Relaxed point defects in La4Co3FeO12 (P-1)

Each is one defect in a periodic cell, named by the atoms that it adds and removes. Nearby atoms may have rearranged, and its site needn't be the most stable one. Unless it was free, the lattice is the bulk crystal's, which may come from another functional.

One interstitial O atom (Co9Fe3La12O37, net moment 27 μB), relaxed in r2SCAN+U with the lattice free:
61
Lattice="5.4643 5.5109 -0.058 5.347 -0.0031 7.7696 5.5901 -5.496 -7.8911" pbc="T T T"
O 9.516 -1.259 -7.724
O 8.355 -3.066 -6.019
O 10.989 0.309 -5.963
O 7.066 -1.207 -4.531
O 4.402 -1.558 -4.219
O 9.83 -1.518 -4.224
Fe 8.28 -2.726 -4.055
Co 11.013 0.007 -4.059
O 6.747 -3.984 -3.854
O 9.479 -4.328 -3.816
O 9.503 1.204 -3.802
O 6.039 -0.441 -2.447
La 10.98 -2.7 -2.075
O 8.201 -2.445 -2.087
O 11.044 -0.254 -2.15
La 13.747 -0.007 -2.121
La 5.553 -2.871 -2.045
La 8.377 0.038 -1.995
La 5.507 2.667 -2.032
O 8.159 3.028 -2.045
O 4.935 -0.51 -1.583
O 9.688 -3.946 -0.401
O 6.881 1.132 -0.351
O 12.507 1.275 -0.378
O 9.654 1.56 -0.368
O 4.229 1.611 -0.193
Co 8.209 -2.752 -0.139
Co 10.961 0.008 -0.144
Co 8.18 2.745 -0.08
O 12.208 -1.564 0.043
O 9.397 -1.28 0.011
Co 2.754 2.748 -0.037
O 6.712 -1.598 0.134
Co 5.398 -0.032 0.143
O 6.732 3.95 0.135
O 3.989 -1.215 0.51
La 13.712 0.036 1.738
O 8.256 -3.021 1.787
La 10.932 -2.754 1.771
La 8.181 -0.045 1.814
O 10.718 0.348 1.79
La 10.893 2.729 1.831
O 8.126 2.372 1.875
La 5.451 2.788 1.866
La 2.658 0.008 1.988
O 5.577 0.405 1.964
O 9.69 3.973 3.547
O 6.957 -1.182 3.603
Co 10.937 -0.024 3.604
O 6.928 4.285 3.631
Fe 8.17 -2.748 3.796
O 12.074 1.547 3.812
Fe 8.164 2.709 3.819
Co 5.41 -0.019 3.855
O 9.405 1.15 4.091
O 6.591 1.5 4.159
O 5.365 -0.411 5.733
La 7.928 -0.002 5.733
O 8.15 3.041 5.803
O 6.873 1.289 7.507
Co 10.815 5.494 7.684
